Relaxed surfaces of MnFe4Si3 (Amm2)

Miller indices refer to the conventional cell with roughly a = 4.7 Å, b = 11.6 Å, c = 6.8 Å. A slab's termination, or an adsorbate's site, needn't be the most stable one. Unless it was free, the lattice is the bulk crystal's, which may come from another functional.

A (100) slab (16 Fe, 4 Mn and 12 Si atoms, net moment 39.6 μB), relaxed in RPBE with the first 17 atoms held:
32
Lattice="6.796 0 0 -3.3273 5.9258 0 0 0 23.7195" pbc="T T F"
Fe 3.847 2.653 5.97
Si 3.132 0.66 6.972
Si -0.864 3.089 6.967
Si 2.398 4.181 7.008
Mn 5.61 0.691 7.219
Mn -2.175 5.21 7.22
Fe 1.207 2.005 7.341
Fe 0.417 4.647 8.1
Fe 3.845 2.646 8.24
Fe 2.034 0.69 9.427
Si 4.516 0.68 9.427
Fe -0.395 2.112 9.427
Si 1.766 3.017 9.427
Si -1.618 4.271 9.427
Fe 2.995 5.117 9.427
Fe 3.846 2.653 10.61
Fe 0.431 4.652 10.61
Si 3.126 0.727 11.728
Si -0.93 3.057 11.725
Si 2.465 4.172 11.737
Mn 5.583 0.667 11.802
Fe 1.252 2.138 11.775
Mn -2.141 5.197 11.807
Fe 0.418 4.648 12.948
Fe 3.843 2.649 13.119
Fe 1.943 0.662 13.857
Fe -0.349 2.049 13.869
Fe 3.018 5.196 13.886
Si 1.832 3.025 14.237
Si 4.47 0.718 14.255
Si -1.648 4.21 14.261
Fe 0.442 4.629 15.223

A (100) slab with CO2H added as an adsorbate (1 C, 16 Fe, 1 H, 4 Mn, 2 O and 12 Si atoms, net moment 38.7 μB), relaxed in RPBE with the first 17 atoms held:
36
Lattice="6.796 0 0 -3.3273 5.9258 0 0 0 23.7195" pbc="T T F"
Fe 3.847 2.653 5.97
Si 3.132 0.66 6.972
Si -0.864 3.089 6.967
Si 2.398 4.181 7.008
Mn 5.61 0.691 7.219
Mn -2.175 5.21 7.22
Fe 1.207 2.005 7.341
Fe 0.417 4.647 8.1
Fe 3.845 2.646 8.24
Fe 2.034 0.69 9.427
Si 4.516 0.68 9.427
Fe -0.395 2.112 9.427
Si 1.766 3.017 9.427
Si -1.618 4.271 9.427
Fe 2.995 5.117 9.427
Fe 3.846 2.653 10.61
Fe 0.431 4.652 10.61
Si 3.122 0.719 11.723
Fe 1.243 2.131 11.725
Si -0.94 3.047 11.724
Mn 5.606 0.66 11.792
Si 2.465 4.181 11.802
Mn -2.151 5.188 11.787
Fe 0.375 4.625 12.941
Fe 3.839 2.637 13.105
Fe 1.889 0.657 13.814
Fe -0.392 2.054 13.89
Si 4.404 0.673 14.111
Si 1.791 3.002 14.096
Si -1.684 4.226 14.237
Fe 2.922 5.159 14.178
Fe 0.45 4.57 15.273
C 2.756 5.232 16.158
H 0.958 0.13 16.395
O 1.722 4.822 16.784
O -3.105 5.763 16.973

A (100) slab with CO2H added as an adsorbate (1 C, 16 Fe, 1 H, 4 Mn, 2 O and 12 Si atoms, net moment 38.8 μB), relaxed in RPBE with the first 17 atoms held:
36
Lattice="6.796 0 0 -3.3273 5.9258 0 0 0 23.7195" pbc="T T F"
Fe 0.445 4.64 5.985
Si 4.475 0.729 6.959
Si 1.84 3.034 6.967
Si -1.645 4.215 6.956
Fe 1.94 0.668 7.325
Fe -0.342 2.057 7.309
Fe 3.022 5.204 7.305
Fe 3.844 2.656 8.102
Fe 0.424 4.654 8.256
Si 3.114 0.713 9.432
Mn 5.626 0.682 9.432
Fe 1.237 2.113 9.432
Si -0.903 3.064 9.432
Si 2.456 4.196 9.432
Mn -2.16 5.239 9.432
Fe 3.846 2.653 10.61
Fe 0.431 4.652 10.61
Si 4.49 0.656 11.748
Fe -0.402 2.137 11.737
Si 1.778 3.059 11.719
Fe 2.046 0.678 11.795
Si -1.6 4.255 11.818
Fe 2.997 5.116 11.778
Fe 3.836 2.598 12.969
Fe 0.425 4.656 13.126
Fe 1.205 1.957 13.779
Mn 5.625 0.65 13.952
Si -0.861 3.038 14.11
Si 2.428 4.136 14.071
Mn -2.168 5.16 14.209
Si 3.137 0.664 14.268
Fe 3.913 2.706 15.29
C -2.394 5.026 16.245
H 1.002 0.96 16.481
O 4.259 3.916 16.848
O 0.89 0.175 17.058

A (100) slab with CO2H added as an adsorbate (1 C, 16 Fe, 1 H, 4 Mn, 2 O and 12 Si atoms, net moment 38.4 μB), relaxed in RPBE with the first 17 atoms held:
36
Lattice="6.796 0 0 -3.3273 5.9258 0 0 0 23.7195" pbc="T T F"
Fe 0.445 4.64 5.985
Si 4.475 0.729 6.959
Si 1.84 3.034 6.967
Si -1.645 4.215 6.956
Fe 1.94 0.668 7.325
Fe -0.342 2.057 7.309
Fe 3.022 5.204 7.305
Fe 3.844 2.656 8.102
Fe 0.424 4.654 8.256
Si 3.114 0.713 9.432
Mn 5.626 0.682 9.432
Fe 1.237 2.113 9.432
Si -0.903 3.064 9.432
Si 2.456 4.196 9.432
Mn -2.16 5.239 9.432
Fe 3.846 2.653 10.61
Fe 0.431 4.652 10.61
Si 1.779 3.071 11.74
Fe 2.048 0.687 11.777
Si 4.48 0.662 11.76
Fe -0.396 2.138 11.773
Si -1.591 4.249 11.765
Fe 2.985 5.116 11.761
Fe 3.841 2.642 12.967
Fe 0.417 4.641 13.146
Fe 1.172 1.997 13.812
Mn 5.625 0.676 13.936
Mn -2.157 5.237 13.955
Si 3.139 0.701 14.223
Si -0.901 3.078 14.231
Si 2.437 4.18 14.176
Fe 3.857 2.713 15.31
C 3.68 3.606 16.917
H 3.432 5.457 17.057
O 3.809 2.453 17.38
O 3.505 4.689 17.661

A (100) slab with CO2H added as an adsorbate (1 C, 16 Fe, 1 H, 4 Mn, 2 O and 12 Si atoms, net moment 39.7 μB), relaxed in RPBE with the first 17 atoms held:
36
Lattice="6.796 0 0 -3.3273 5.9258 0 0 0 23.7195" pbc="T T F"
Fe 0.445 4.64 5.985
Si 4.475 0.729 6.959
Si 1.84 3.034 6.967
Si -1.645 4.215 6.956
Fe 1.94 0.668 7.325
Fe -0.342 2.057 7.309
Fe 3.022 5.204 7.305
Fe 3.844 2.656 8.102
Fe 0.424 4.654 8.256
Si 3.114 0.713 9.432
Mn 5.626 0.682 9.432
Fe 1.237 2.113 9.432
Si -0.903 3.064 9.432
Si 2.456 4.196 9.432
Mn -2.16 5.239 9.432
Fe 3.846 2.653 10.61
Fe 0.431 4.652 10.61
Si 4.489 0.653 11.745
Fe -0.402 2.138 11.735
Si 1.781 3.058 11.723
Fe 2.041 0.673 11.779
Si -1.597 4.258 11.847
Fe 3.001 5.11 11.785
Fe 3.853 2.611 12.961
Fe 0.428 4.623 13.127
Fe 1.204 1.953 13.774
Mn 5.628 0.625 13.932
Si 2.427 4.111 14.111
Si 3.16 0.668 14.152
Si -0.866 3.009 14.153
Mn -2.138 5.133 14.335
Fe 3.873 2.622 15.293
O -2.111 5.391 16.419
O 4.034 3.321 17.119
C -2.398 4.532 17.304
H -2.329 4.861 18.358

A (100) slab with CO2H added as an adsorbate (1 C, 16 Fe, 1 H, 4 Mn, 2 O and 12 Si atoms, net moment 40 μB), relaxed in RPBE with the first 17 atoms held:
36
Lattice="6.796 0 0 -3.3273 5.9258 0 0 0 23.7195" pbc="T T F"
Fe 3.847 2.653 5.97
Si 3.132 0.66 6.972
Si -0.864 3.089 6.967
Si 2.398 4.181 7.008
Mn 5.61 0.691 7.219
Mn -2.175 5.21 7.22
Fe 1.207 2.005 7.341
Fe 0.417 4.647 8.1
Fe 3.845 2.646 8.24
Fe 2.034 0.69 9.427
Si 4.516 0.68 9.427
Fe -0.395 2.112 9.427
Si 1.766 3.017 9.427
Si -1.618 4.271 9.427
Fe 2.995 5.117 9.427
Fe 3.846 2.653 10.61
Fe 0.431 4.652 10.61
Si 3.125 0.739 11.718
Si 2.453 4.186 11.728
Mn -2.154 5.211 11.73
Mn 5.6 0.691 11.828
Fe 1.234 2.152 11.771
Si -0.94 3.063 11.793
Fe 0.392 4.673 12.94
Fe 3.83 2.668 13.122
Fe 1.846 0.746 13.777
Fe 2.981 5.223 13.863
Si 1.796 3.112 14.134
Si 4.393 0.695 14.192
Fe -0.427 2.143 14.174
Si -1.676 4.304 14.171
Fe 0.383 4.63 15.296
O -0.52 1.84 16.342
O 0.171 3.887 17.076
C -0.225 2.675 17.237
H -0.307 2.346 18.291

A (100) slab (16 Fe, 4 Mn and 12 Si atoms, net moment 39.7 μB), relaxed in RPBE with the first 17 atoms held:
32
Lattice="6.796 0 0 -3.3273 5.9258 0 0 0 23.7195" pbc="T T F"
Fe 0.445 4.64 5.985
Si 4.475 0.729 6.959
Si 1.84 3.034 6.967
Si -1.645 4.215 6.956
Fe 1.94 0.668 7.325
Fe -0.342 2.057 7.309
Fe 3.022 5.204 7.305
Fe 3.844 2.656 8.102
Fe 0.424 4.654 8.256
Si 3.114 0.713 9.432
Mn 5.626 0.682 9.432
Fe 1.237 2.113 9.432
Si -0.903 3.064 9.432
Si 2.456 4.196 9.432
Mn -2.16 5.239 9.432
Fe 3.846 2.653 10.61
Fe 0.431 4.652 10.61
Si 1.777 3.069 11.743
Fe 2.046 0.685 11.794
Si 4.482 0.663 11.764
Fe -0.399 2.134 11.787
Si -1.592 4.247 11.764
Fe 2.984 5.117 11.789
Fe 3.841 2.643 12.969
Fe 0.418 4.647 13.121
Fe 1.208 2.01 13.832
Mn 5.606 0.693 13.973
Mn -2.17 5.204 13.977
Si 3.13 0.663 14.244
Si -0.862 3.086 14.245
Si 2.402 4.184 14.203
Fe 3.849 2.659 15.238
